Relaxed surfaces of RbScS2 (R-3m)

Miller indices refer to the conventional cell with roughly a = 3.8 Å, c = 22.7 Å. A slab's termination, or an adsorbate's site, needn't be the most stable one. Unless it was free, the lattice is the bulk crystal's, which may come from another functional.

A (10-14) slab (5 Rb, 10 S and 5 Sc atoms), relaxed in r2SCAN:
20
Lattice="3.8503 0 0 0 8.7917 0 0 0 27.9178" pbc="T T F"
Rb 1.925 3.645 7.823
S 0 6.408 7.955
S 0 1.023 8.454
Sc 1.925 8.013 8.479
S 1.925 8.052 10.943
Rb 0 5.37 11.045
Sc 0 1.073 11.076
S 1.925 2.791 11.302
S 0 0.961 13.7
Sc 1.925 2.71 13.959
Rb 1.925 7.105 13.959
S 0 4.458 14.218
S 1.925 2.628 16.616
Sc 0 4.346 16.842
Rb 0 0.049 16.873
S 1.925 6.159 16.974
Sc 1.925 6.198 19.438
S 0 4.397 19.464
S 0 7.803 19.962
Rb 1.925 1.774 20.095

A (10-17) slab (14 Rb, 28 S and 14 Sc atoms), relaxed in r2SCAN:
56
Lattice="7.7007 0 0 -1.9252 10.8657 0 0 0 32.1933" pbc="T T F"
Rb 5.777 10.326 7.774
S 0.009 8.251 8.947
S 3.844 8.255 8.949
S 0.003 4.862 9.359
S 3.85 4.882 9.364
Sc 1.925 6.576 9.443
Sc 5.779 6.564 9.471
Rb 1.967 2.344 10.12
Rb 5.736 2.342 10.117
S 5.777 10.795 11.12
S 1.927 10.785 11.187
Sc 0.013 9.063 11.42
Sc 3.84 9.063 11.419
S 1.926 7.281 11.809
S 5.778 7.287 11.825
Rb 0.002 4.745 12.637
Rb 3.85 4.753 12.643
S 1.926 2.309 13.518
S 5.776 2.31 13.517
Sc 3.851 0.547 13.727
Sc 0 0.56 13.728
S -0.008 9.66 13.961
S 3.86 9.66 13.963
Rb 1.924 7.175 14.991
Rb 5.777 7.173 14.997
S 0.001 4.689 15.911
S 3.85 4.689 15.902
Sc 1.928 2.924 16.097
Sc 5.773 2.924 16.096
S -0.001 1.159 16.283
S 3.851 1.159 16.292
Rb -0.002 9.541 17.196
Rb 3.852 9.539 17.202
S 1.915 7.054 18.231
S 5.784 7.053 18.232
Sc 0 5.288 18.465
Sc 3.849 5.301 18.466
S 1.924 3.538 18.676
S 5.775 3.539 18.675
Rb -0.002 1.103 19.556
Rb 3.85 1.095 19.551
S -0.003 9.427 20.368
S 3.85 9.433 20.384
Sc 1.935 7.651 20.774
Sc 5.762 7.651 20.773
S 3.849 5.929 21.006
S -0.001 5.919 21.073
Rb 1.965 3.506 22.076
Rb 5.734 3.504 22.074
Sc -0.003 10.15 22.722
S -0.003 0.986 22.834
S 3.851 0.966 22.829
Sc 3.85 10.138 22.75
S 1.931 8.459 23.245
S 5.767 8.462 23.247
Rb -0.002 6.388 24.42

A (10-11) slab (10 Rb, 20 S and 10 Sc atoms), relaxed in r2SCAN:
40
Lattice="7.7007 0 0 -1.9252 7.6657 0 0 0 32.3963" pbc="T T F"
Rb -0.008 0.452 7.467
S 1.908 2.677 8.673
S 5.792 2.699 8.661
Sc 0.006 3.893 9.816
Sc 3.843 3.866 9.795
S 5.768 5.588 10.435
S 1.934 5.528 10.499
Rb 1.974 0.411 11.04
Rb 5.727 0.418 11.028
S -0.012 2.951 12.101
S 3.861 2.957 12.097
Sc 1.925 4.567 12.917
Sc 5.775 4.587 12.914
S 0.001 6.097 13.781
S 3.849 6.096 13.781
Rb -0.001 0.94 14.547
Rb 3.851 0.941 14.559
S 1.925 3.508 15.308
S 5.776 3.516 15.296
Sc 0 5.042 16.198
Sc 3.85 5.042 16.198
S 1.925 6.567 17.1
S 5.776 6.576 17.089
Rb 1.926 1.478 17.849
Rb 5.775 1.476 17.837
S -0.001 3.987 18.616
S 3.852 3.987 18.615
Sc 1.925 5.496 19.482
Sc 5.775 5.516 19.48
S 0.012 7.132 20.295
S 3.839 7.127 20.299
Rb -0.048 2.006 21.356
Rb 3.899 1.999 21.368
S 5.767 4.555 21.897
S 1.933 4.495 21.962
Sc -0.006 6.19 22.58
Sc 3.858 6.218 22.602
S 1.909 7.385 23.735
S 5.793 7.406 23.723
Rb 1.933 1.966 24.929

A (1 0 -1 10) slab (7 Rb, 14 S and 7 Sc atoms), relaxed in r2SCAN:
28
Lattice="3.8503 0 0 0 13.4562 0 0 0 28.2219" pbc="T T F"
Rb 0 5.895 7.345
S 0 2.884 8.035
Sc 1.925 1.277 8.771
S 0 13.037 8.949
S 1.925 5.69 9.817
Rb 1.925 10.572 10.146
Sc 0 4.007 10.429
S 1.925 2.311 11.015
S 0 8.447 11.695
Sc 1.925 6.796 12.227
Rb 0 13.375 12.231
S 0 5.065 12.767
S 1.925 11.167 13.569
Rb 1.925 2.754 14.111
Sc 0 9.482 14.111
S 1.925 7.798 14.653
S 0 0.443 15.455
Rb 0 5.59 15.991
Sc 1.925 12.168 15.995
S 0 10.518 16.527
S 1.925 3.198 17.207
Sc 0 1.502 17.792
Rb 1.925 8.393 18.076
S 1.925 13.275 18.405
S 0 5.928 19.273
Sc 1.925 4.232 19.451
S 0 2.625 20.187
Rb 0 13.07 20.877

A (0001) slab (4 Rb, 8 S and 4 Sc atoms), relaxed in r2SCAN:
16
Lattice="3.8503 0 0 0 6.669 0 0 0 31.0694" pbc="T T F"
Rb 0 6.662 8.295
S 0 2.237 10.35
S 1.925 5.539 10.356
Sc 1.925 1.134 11.747
Sc 0 4.419 11.742
S 1.925 3.338 13.14
S 0 6.662 13.126
Rb 0 2.213 15.541
Rb 1.925 5.568 15.528
S 1.925 1.118 17.943
S 0 4.442 17.93
Sc 1.925 3.362 19.328
Sc 0 6.646 19.323
S 0 2.241 20.713
S 1.925 5.544 20.72
Rb 1.925 1.118 22.775
